Relaxed structures from a DFT study of Cu at the Σ5 (210)[001] symmetric tilt grain boundary in fcc Ir

They can include metastable forms and reference structures, such as a clean host or a free molecule. Learned potentials proposed many of the starting structures, and made any amorphous part.

A slab (CuIr149), relaxed in r2SCAN with the first 25 atoms held:
150
Lattice="9.6125 4.2988 0 0 8.5976 0 0 0 38" pbc="T T F"
Ir 3.841 2.992 17.566
Ir 1.919 7.29 17.566
Ir 5.764 7.291 17.566
Ir 9.609 7.291 17.566
Ir 7.686 11.589 17.566
Ir 1.919 4.738 18.228
Ir 5.764 4.738 18.228
Ir 9.609 4.738 18.228
Ir 3.841 9.037 18.228
Ir 7.686 9.037 18.228
Ir 1.919 2.225 19.44
Ir 3.841 6.523 19.44
Ir 7.686 6.523 19.44
Ir 5.764 10.822 19.44
Ir 9.609 10.822 19.44
Ir 1.919 4.814 20.633
Ir 5.764 4.814 20.633
Ir 9.609 4.814 20.633
Ir 3.841 9.113 20.633
Ir 7.686 9.113 20.633
Ir 3.841 3.043 21.301
Ir 1.919 7.341 21.301
Ir 5.764 7.341 21.301
Ir 9.609 7.341 21.301
Ir 7.686 11.64 21.301
Ir -0.001 2.117 6.498
Ir 3.844 2.117 6.497
Ir 1.922 6.416 6.498
Ir 5.767 6.416 6.498
Ir 7.689 10.715 6.497
Ir 1.92 3.825 7.242
Ir 5.765 3.825 7.242
Ir 3.843 8.124 7.242
Ir 7.688 8.124 7.243
Ir 9.61 12.423 7.242
Ir 1.921 1.227 7.984
Ir 3.843 5.526 7.984
Ir 7.688 5.526 7.984
Ir 5.766 9.825 7.984
Ir 9.611 9.825 7.984
Ir 3.843 3.01 8.925
Ir 1.92 7.309 8.925
Ir 5.765 7.309 8.925
Ir 9.61 7.309 8.925
Ir 7.688 11.608 8.925
Ir 1.92 4.73 9.799
Ir 5.765 4.73 9.799
Ir 9.61 4.73 9.799
Ir 3.843 9.028 9.799
Ir 7.688 9.028 9.799
Ir 1.92 2.126 10.61
Ir 3.842 6.424 10.61
Ir 7.687 6.424 10.61
Ir 5.765 10.723 10.61
Ir 9.61 10.723 10.61
Ir 3.842 3.848 11.489
Ir 7.687 3.848 11.49
Ir 1.92 8.147 11.49
Ir 5.764 8.147 11.49
Ir 9.61 8.147 11.49
Ir 1.919 5.562 12.367
Ir 5.764 5.562 12.367
Ir 9.609 5.562 12.367
Ir 3.841 9.861 12.367
Ir 7.686 9.861 12.367
Ir 1.92 2.975 13.169
Ir 5.765 2.975 13.17
Ir 3.842 7.274 13.17
Ir 7.687 7.274 13.17
Ir 9.61 11.573 13.17
Ir 3.842 4.7 14.085
Ir 7.687 4.7 14.085
Ir 1.919 8.999 14.085
Ir 5.764 8.999 14.085
Ir 9.609 8.999 14.084
Ir 3.842 2.119 14.94
Ir 1.919 6.418 14.94
Ir 5.764 6.418 14.941
Ir 9.609 6.418 14.94
Ir 7.687 10.717 14.941
Ir 1.919 3.819 15.751
Ir 5.764 3.819 15.751
Ir 3.842 8.118 15.751
Ir 7.687 8.118 15.751
Ir 9.609 12.417 15.751
Ir 1.918 1.273 16.656
Ir 3.841 5.572 16.656
Ir 7.686 5.572 16.657
Ir 5.763 9.871 16.656
Ir 9.608 9.871 16.656
Ir 1.919 1.32 22.218
Ir 3.839 5.623 22.217
Ir 7.687 5.622 22.216
Ir 5.763 9.921 22.217
Ir 9.61 9.922 22.218
Ir 1.92 3.882 23.093
Ir 5.765 3.885 23.097
Ir 3.842 8.184 23.097
Ir 7.687 8.184 23.097
Ir 9.61 12.482 23.097
Ir 3.842 2.183 23.915
Ir 1.919 6.477 23.927
Ir 5.762 6.481 23.912
Ir 9.608 6.482 23.914
Ir 7.687 10.78 23.912
Ir 3.845 4.752 24.799
Ir 7.687 4.753 24.795
Ir 1.92 9.053 24.798
Ir 5.764 9.052 24.796
Ir 9.607 9.052 24.798
Ir 1.919 3.041 25.671
Ir 5.762 3.041 25.666
Ir 3.845 7.337 25.673
Ir 7.688 7.339 25.666
Ir 9.606 11.636 25.674
Ir 1.92 5.631 26.492
Ir 5.768 5.635 26.503
Ir 9.611 5.631 26.498
Ir 3.841 9.93 26.498
Ir 7.684 9.934 26.503
Ir 0 3.908 27.386
Ir 3.84 3.908 27.386
Ir 7.682 3.912 27.373
Ir 1.919 8.205 27.383
Ir 5.769 8.211 27.373
Ir 1.921 2.22 28.226
Ir 3.842 6.503 28.213
Ir 7.691 6.506 28.208
Ir 5.762 10.805 28.208
Ir 9.611 10.803 28.213
Ir 1.919 4.802 29.063
Ir 5.774 4.783 29.068
Ir 9.606 4.792 29.061
Ir 3.845 9.091 29.062
Ir 7.677 9.082 29.068
Ir 0.018 3.016 30.015
Ir 3.824 3.016 30.017
Ir 1.922 7.281 30.033
Ir 5.768 7.316 29.998
Ir 7.686 11.614 29.998
Ir 1.921 1.264 30.719
Ir 3.876 5.611 30.743
Ir 9.578 9.911 30.744
Ir 7.692 5.61 30.765
Ir 5.762 9.909 30.765
Cu 1.92 3.893 31.468
Ir 5.759 3.879 31.485
Ir 3.859 8.188 31.494
Ir 7.698 8.178 31.486
Ir 9.597 12.487 31.494

A slab (CuIr149), relaxed in r2SCAN with the first 25 atoms held:
150
Lattice="9.6125 4.2988 0 0 8.5976 0 0 0 38" pbc="T T F"
Ir 3.841 2.992 17.566
Ir 1.919 7.29 17.566
Ir 5.764 7.291 17.566
Ir 9.609 7.291 17.566
Ir 7.686 11.589 17.566
Ir 1.919 4.738 18.228
Ir 5.764 4.738 18.228
Ir 9.609 4.738 18.228
Ir 3.841 9.037 18.228
Ir 7.686 9.037 18.228
Ir 1.919 2.225 19.44
Ir 3.841 6.523 19.44
Ir 7.686 6.523 19.44
Ir 5.764 10.822 19.44
Ir 9.609 10.822 19.44
Ir 1.919 4.814 20.633
Ir 5.764 4.814 20.633
Ir 9.609 4.814 20.633
Ir 3.841 9.113 20.633
Ir 7.686 9.113 20.633
Ir 3.841 3.043 21.301
Ir 1.919 7.341 21.301
Ir 5.764 7.341 21.301
Ir 9.609 7.341 21.301
Ir 7.686 11.64 21.301
Ir 0 2.111 6.499
Ir 3.846 2.111 6.499
Ir 1.923 6.41 6.499
Ir 5.768 6.41 6.499
Ir 7.691 10.708 6.499
Ir 1.921 3.819 7.244
Ir 5.766 3.819 7.244
Ir -0.001 8.118 7.244
Ir 3.844 8.118 7.244
Ir 7.689 8.118 7.244
Ir 1.922 1.222 7.985
Ir -0.001 5.52 7.985
Ir 3.844 5.52 7.985
Ir 7.689 5.52 7.985
Ir 5.767 9.819 7.985
Ir 3.844 3.005 8.925
Ir 1.921 7.304 8.925
Ir 5.766 7.304 8.925
Ir 9.611 7.304 8.925
Ir 7.689 11.603 8.926
Ir 1.921 4.725 9.8
Ir 5.766 4.724 9.799
Ir 9.611 4.724 9.8
Ir 3.844 9.023 9.8
Ir 7.689 9.023 9.8
Ir 1.921 2.121 10.61
Ir 3.843 6.42 10.61
Ir 7.688 6.42 10.61
Ir 5.766 10.719 10.61
Ir 9.611 10.718 10.61
Ir 3.843 3.844 11.49
Ir 7.688 3.844 11.49
Ir 1.92 8.142 11.49
Ir 5.765 8.142 11.49
Ir 9.61 8.142 11.49
Ir 1.919 5.558 12.368
Ir 5.764 5.558 12.368
Ir 9.609 5.558 12.368
Ir 3.842 9.857 12.368
Ir 7.687 9.857 12.368
Ir 1.92 2.971 13.17
Ir 5.765 2.972 13.17
Ir 3.843 7.27 13.17
Ir 7.688 7.27 13.17
Ir 9.61 11.569 13.17
Ir 3.842 4.697 14.085
Ir 7.687 4.697 14.085
Ir 1.92 8.996 14.085
Ir 5.765 8.996 14.085
Ir 9.61 8.996 14.085
Ir 3.842 2.117 14.94
Ir 1.92 6.416 14.941
Ir 5.765 6.416 14.941
Ir 9.61 6.416 14.94
Ir 7.687 10.714 14.94
Ir 1.92 3.817 15.751
Ir 5.765 3.817 15.751
Ir 3.842 8.117 15.751
Ir 7.687 8.116 15.751
Ir 9.609 12.415 15.751
Ir 1.919 1.272 16.656
Ir 3.841 5.571 16.656
Ir 7.686 5.571 16.656
Ir 5.763 9.87 16.656
Ir 9.609 9.87 16.656
Ir 1.918 1.325 22.213
Ir 3.841 5.624 22.214
Ir 7.686 5.623 22.213
Ir 5.763 9.922 22.212
Ir 9.609 9.923 22.213
Ir 1.918 3.886 23.095
Ir 5.767 3.885 23.094
Ir 3.842 8.183 23.097
Ir 7.688 8.186 23.095
Ir 9.609 12.485 23.095
Ir 3.841 2.182 23.919
Ir 1.919 6.481 23.913
Ir 5.763 6.481 23.912
Ir 9.604 6.483 23.919
Ir 7.691 10.782 23.919
Ir 0 4.752 24.79
Ir 3.842 4.755 24.794
Ir 7.685 4.753 24.79
Ir 1.918 9.053 24.796
Ir 5.768 9.053 24.796
Ir 1.915 3.036 25.672
Ir 5.768 3.036 25.672
Ir 0.001 7.336 25.671
Ir 3.842 7.347 25.681
Ir 7.682 7.336 25.67
Ir 1.921 5.629 26.493
Ir 5.765 5.629 26.493
Ir 9.605 5.622 26.497
Ir 3.842 9.944 26.479
Ir 7.693 9.921 26.497
Ir 3.843 3.894 27.375
Ir 7.688 3.912 27.375
Ir 1.917 8.201 27.375
Ir 5.768 8.202 27.374
Ir 9.609 8.211 27.375
Ir 1.917 2.198 28.219
Ir 3.843 6.505 28.206
Ir 7.692 6.507 28.211
Ir 5.769 10.796 28.22
Ir 9.607 10.805 28.211
Cu 3.842 9.1 28.984
Ir 0.02 0.497 29.061
Ir 1.915 4.788 29.064
Ir 5.77 4.788 29.064
Ir 7.664 9.095 29.061
Ir 3.844 3.03 29.968
Ir 1.934 7.307 30.005
Ir 5.755 7.307 30.004
Ir 9.61 7.314 29.993
Ir 7.69 11.614 29.992
Ir 1.942 1.305 30.748
Ir 3.843 5.611 30.743
Ir 5.745 9.904 30.748
Ir 7.69 5.612 30.755
Ir 9.61 9.91 30.755
Ir 3.845 8.246 31.419
Ir 1.929 3.871 31.485
Ir 5.761 3.871 31.485
Ir 7.698 8.193 31.492
Ir 9.603 12.492 31.492
